Relaxed structures: Fm-3m CaF2(111) on Cmcm BaCu4S3(010)

6 cells of CaF2(111) on 2 of BaCu4S3(010), with [10-1] along [100]; the film is strained by +2.3% and +1.1% in the plane and −1.7% along its normal. The learned potential PET-MAD placed the film on the substrate, for up to three pairs of terminations. DFT then relaxed up to 6 Å on each side of the interface, with the rest of the substrate held and the rest of the film rigid, and the same atoms of each slab alone.

The interface (16 Ba, 36 Ca, 64 Cu, 72 F and 48 S atoms), relaxed in r2SCAN+rVV10:
236
Lattice="3.9271 0 0 0 20.1642 0 0 0 60.48" pbc="T T F"
Ba 1.961 7.564 7.11
Ba 1.961 17.646 7.11
S 3.924 5.334 7.599
S 3.924 9.792 7.601
S 3.924 15.416 7.599
S 3.924 19.874 7.601
Cu 1.958 4.506 8.348
Cu 1.958 14.588 8.348
Cu 1.959 0.532 8.352
Cu 1.959 10.614 8.352
S 1.959 2.521 9.379
S 1.959 12.604 9.379
Cu 3.926 6.288 9.679
Cu 0.006 8.836 9.678
Cu 3.926 16.371 9.679
Cu 0.006 18.918 9.678
Cu 3.92 1.277 9.871
Cu 3.924 3.766 9.871
Cu 3.92 11.359 9.871
Cu 3.924 13.848 9.871
S 1.964 7.561 10.449
S 1.964 17.643 10.449
Cu 1.962 5.28 11.093
Cu 1.963 9.84 11.096
Cu 1.962 15.362 11.093
Cu 1.963 19.922 11.096
S 0 0.512 11.976
S 0 4.529 11.976
S 0 10.595 11.976
S 0 14.611 11.976
Ba 0 7.562 13.349
Ba 0 17.644 13.349
Ba 1.964 2.521 13.444
Ba 1.964 12.603 13.444
S 1.964 5.554 14.817
S 1.964 9.57 14.817
S 1.964 15.636 14.817
S 1.964 19.652 14.817
Cu 0 0.223 15.636
Cu 0 4.819 15.636
Cu 0 10.305 15.636
Cu 0 14.901 15.636
S 0 2.521 16.138
S 0 12.603 16.138
Cu 1.964 6.32 16.94
Cu 1.964 8.803 16.94
Cu 1.964 16.402 16.94
Cu 1.964 18.885 16.94
Cu 1.964 1.279 16.987
Cu 1.964 3.762 16.987
Cu 1.964 11.361 16.987
Cu 1.964 13.844 16.987
S 0 7.562 17.79
S 0 17.644 17.79
Cu 0 5.264 18.292
Cu 0 9.86 18.292
Cu 0 15.346 18.292
Cu 0 19.942 18.292
S 1.964 0.512 19.111
S 1.964 4.529 19.111
S 1.964 10.595 19.111
S 1.964 14.611 19.111
Ba 1.964 7.562 20.484
Ba 1.964 17.644 20.484
Ba 0 2.521 20.579
Ba 0 12.603 20.579
S 0 5.554 21.952
S 0 9.57 21.952
S 0 15.636 21.952
S 0 19.652 21.952
Cu 1.964 0.223 22.771
Cu 1.964 4.819 22.771
Cu 1.964 10.305 22.771
Cu 1.964 14.901 22.771
S 1.964 2.521 23.273
S 1.964 12.603 23.273
Cu 0 1.279 24.123
Cu 0 3.762 24.123
Cu 0 6.32 24.076
Cu 0 8.803 24.076
Cu 0 11.361 24.123
Cu 0 13.844 24.123
Cu 0 16.402 24.076
Cu 0 18.885 24.076
S 1.964 7.562 24.926
S 1.964 17.644 24.926
Cu 1.964 5.264 25.427
Cu 1.964 9.86 25.427
Cu 1.964 15.346 25.427
Cu 1.964 19.942 25.427
S 0 0.512 26.246
S 0 4.529 26.246
S 0 10.595 26.246
S 0 14.611 26.246
Ba 0 7.562 27.619
Ba 0 17.644 27.619
Ba 1.964 2.521 27.714
Ba 1.964 12.603 27.714
S 1.964 5.554 29.088
S 1.964 9.57 29.088
S 1.964 15.636 29.088
S 1.964 19.652 29.088
Cu 0.005 0.239 29.96
Cu 3.924 4.802 29.959
Cu 3.921 10.322 29.957
Cu 0.004 14.887 29.963
S 0.008 2.52 30.648
S 3.916 12.605 30.647
Cu 1.922 6.295 31.198
Cu 1.894 8.808 31.188
Cu 1.996 16.381 31.197
Cu 2.025 18.888 31.187
Cu 1.971 1.236 31.392
Cu 1.962 3.78 31.381
Cu 1.951 11.324 31.384
Cu 1.969 13.87 31.389
S 3.876 7.566 31.68
S 0.044 17.649 31.687
Cu 3.91 5.636 32.783
Cu 3.849 9.509 32.766
Cu 0.008 15.714 32.784
Cu 0.073 19.598 32.766
S 2.037 0.261 33.484
S 1.944 4.795 33.468
S 1.885 10.341 33.474
S 1.975 14.877 33.479
Ba 0.05 2.524 33.975
Ba 3.87 12.601 33.97
F 3.036 3.833 36.278
F 0.835 13.916 36.278
F 0.81 0.88 36.395
F 1.005 7.444 36.396
F 3.061 10.961 36.399
F 2.865 17.526 36.394
Ca 1.016 5.202 37.011
Ca 2.975 8.551 36.982
Ca 2.853 15.283 37.004
Ca 0.894 18.631 36.98
Ca 2.824 1.795 37.294
Ca 1.046 11.879 37.298
F 2.968 6.211 37.768
F 0.901 16.293 37.765
F 1.036 9.678 37.86
F 2.834 19.759 37.858
F 0.966 3.001 37.954
F 2.905 13.084 37.956
F 2.96 8.521 39.333
F 0.909 18.603 39.331
F 0.983 5.235 39.394
F 2.886 15.318 39.392
F 2.914 1.831 39.524
F 0.955 11.914 39.526
Ca 2.943 6.319 40.131
Ca 0.927 16.401 40.129
Ca 0.953 2.988 40.22
Ca 0.975 9.639 40.178
Ca 2.917 13.072 40.221
Ca 2.894 19.721 40.176
F 0.944 0.677 40.925
F 2.926 4.099 40.936
F 0.976 7.44 40.928
F 2.925 10.759 40.926
F 0.943 14.182 40.936
F 2.893 17.522 40.928
F 0.953 2.968 42.503
F 2.916 6.329 42.503
F 0.953 9.689 42.503
F 2.916 13.05 42.503
F 0.953 16.411 42.503
F 2.916 19.771 42.503
Ca 0.952 0.724 43.256
Ca 2.916 4.085 43.256
Ca 0.952 7.446 43.256
Ca 2.916 10.806 43.256
Ca 0.952 14.167 43.256
Ca 2.916 17.528 43.256
F 2.916 1.842 44.008
F 0.953 5.202 44.008
F 2.916 8.563 44.008
F 0.953 11.924 44.008
F 2.916 15.284 44.008
F 0.953 18.645 44.008
F 0.953 0.727 45.584
F 2.916 4.088 45.584
F 0.953 7.449 45.584
F 2.916 10.809 45.584
F 0.953 14.17 45.584
F 2.916 17.531 45.584
Ca 2.916 1.844 46.337
Ca 0.952 5.205 46.337
Ca 2.916 8.566 46.337
Ca 0.952 11.926 46.337
Ca 2.916 15.287 46.337
Ca 0.952 18.648 46.337
F 0.953 2.962 47.089
F 2.916 6.323 47.089
F 0.953 9.683 47.089
F 2.916 13.044 47.089
F 0.953 16.405 47.089
F 2.916 19.765 47.089
F 2.917 1.852 48.666
F 0.954 5.213 48.666
F 2.917 8.574 48.666
F 0.954 11.934 48.666
F 2.917 15.295 48.666
F 0.954 18.656 48.666
Ca 0.949 2.971 49.423
Ca 2.912 6.332 49.423
Ca 0.949 9.692 49.423
Ca 2.912 13.053 49.423
Ca 0.949 16.414 49.423
Ca 2.912 19.775 49.423
F 0.954 0.729 50.177
F 2.917 4.089 50.177
F 0.954 7.45 50.177
F 2.917 10.811 50.177
F 0.954 14.171 50.177
F 2.917 17.532 50.177
F 0.96 2.986 51.728
F 2.923 6.347 51.728
F 0.96 9.707 51.728
F 2.923 13.068 51.728
F 0.96 16.429 51.728
F 2.923 19.79 51.728
Ca 0.957 0.74 52.49
Ca 2.921 4.1 52.49
Ca 0.957 7.461 52.49
Ca 2.921 10.822 52.49
Ca 0.957 14.183 52.49
Ca 2.921 17.543 52.49
F 2.923 1.866 53.269
F 0.96 5.227 53.269
F 2.923 8.587 53.269
F 0.96 11.948 53.269
F 2.923 15.309 53.269
F 0.96 18.669 53.269

The strained slab of Fm-3m CaF2(111) alone (36 Ca and 72 F atoms), relaxed in r2SCAN+rVV10:
108
Lattice="3.9271 0 0 0 20.1642 0 0 0 30.24" pbc="T T F"
F 0.955 0.725 6.671
F 2.918 4.086 6.671
F 0.955 7.446 6.672
F 2.918 10.807 6.671
F 0.954 14.168 6.671
F 2.918 17.528 6.671
Ca 2.918 1.849 7.432
Ca 0.954 5.209 7.432
Ca 2.918 8.57 7.432
Ca 0.953 11.931 7.432
Ca 2.917 15.291 7.432
Ca 0.954 18.652 7.432
F 0.954 2.966 8.194
F 2.918 6.327 8.194
F 0.954 9.688 8.194
F 2.918 13.048 8.194
F 0.954 16.409 8.193
F 2.918 19.769 8.194
F 2.917 1.859 9.739
F 0.954 5.22 9.74
F 2.917 8.581 9.739
F 0.954 11.941 9.739
F 2.917 15.302 9.739
F 0.954 18.663 9.739
Ca 0.953 2.978 10.5
Ca 2.917 6.339 10.5
Ca 0.953 9.699 10.5
Ca 2.917 13.06 10.5
Ca 0.953 16.421 10.5
Ca 2.917 19.781 10.5
F 0.953 0.736 11.254
F 2.917 4.097 11.254
F 0.953 7.458 11.254
F 2.917 10.818 11.254
F 0.953 14.179 11.254
F 2.917 17.54 11.254
F 0.952 2.99 12.826
F 2.916 6.35 12.826
F 0.952 9.711 12.826
F 2.916 13.072 12.826
F 0.952 16.433 12.826
F 2.916 19.793 12.826
Ca 0.952 0.746 13.579
Ca 2.916 4.107 13.579
Ca 0.952 7.467 13.579
Ca 2.916 10.828 13.579
Ca 0.952 14.189 13.579
Ca 2.916 17.549 13.579
F 2.916 1.863 14.331
F 0.952 5.224 14.331
F 2.916 8.585 14.331
F 0.952 11.946 14.331
F 2.916 15.306 14.331
F 0.952 18.667 14.331
F 0.952 0.749 15.907
F 2.916 4.11 15.907
F 0.952 7.471 15.907
F 2.916 10.831 15.907
F 0.952 14.192 15.907
F 2.916 17.553 15.907
Ca 2.916 1.866 16.66
Ca 0.952 5.227 16.66
Ca 2.916 8.588 16.66
Ca 0.952 11.948 16.66
Ca 2.916 15.309 16.66
Ca 0.952 18.67 16.66
F 0.952 2.984 17.413
F 2.916 6.345 17.413
F 0.952 9.705 17.413
F 2.916 13.066 17.413
F 0.952 16.427 17.413
F 2.916 19.787 17.413
F 2.917 1.874 18.99
F 0.953 5.235 18.99
F 2.917 8.595 18.99
F 0.953 11.956 18.99
F 2.917 15.317 18.99
F 0.953 18.678 18.99
Ca 0.948 2.993 19.747
Ca 2.912 6.354 19.747
Ca 0.948 9.714 19.747
Ca 2.912 13.075 19.747
Ca 0.948 16.436 19.747
Ca 2.912 19.796 19.747
F 0.954 0.751 20.501
F 2.917 4.111 20.501
F 0.954 7.472 20.501
F 2.917 10.833 20.501
F 0.954 14.193 20.501
F 2.917 17.554 20.501
F 0.959 3.008 22.052
F 2.923 6.369 22.052
F 0.959 9.729 22.052
F 2.923 13.09 22.052
F 0.959 16.451 22.052
F 2.923 19.811 22.052
Ca 0.957 0.762 22.814
Ca 2.92 4.122 22.814
Ca 0.957 7.483 22.814
Ca 2.92 10.844 22.814
Ca 0.957 14.205 22.814
Ca 2.92 17.565 22.814
F 2.923 1.888 23.593
F 0.959 5.248 23.593
F 2.923 8.609 23.593
F 0.959 11.97 23.593
F 2.923 15.331 23.593
F 0.959 18.691 23.593
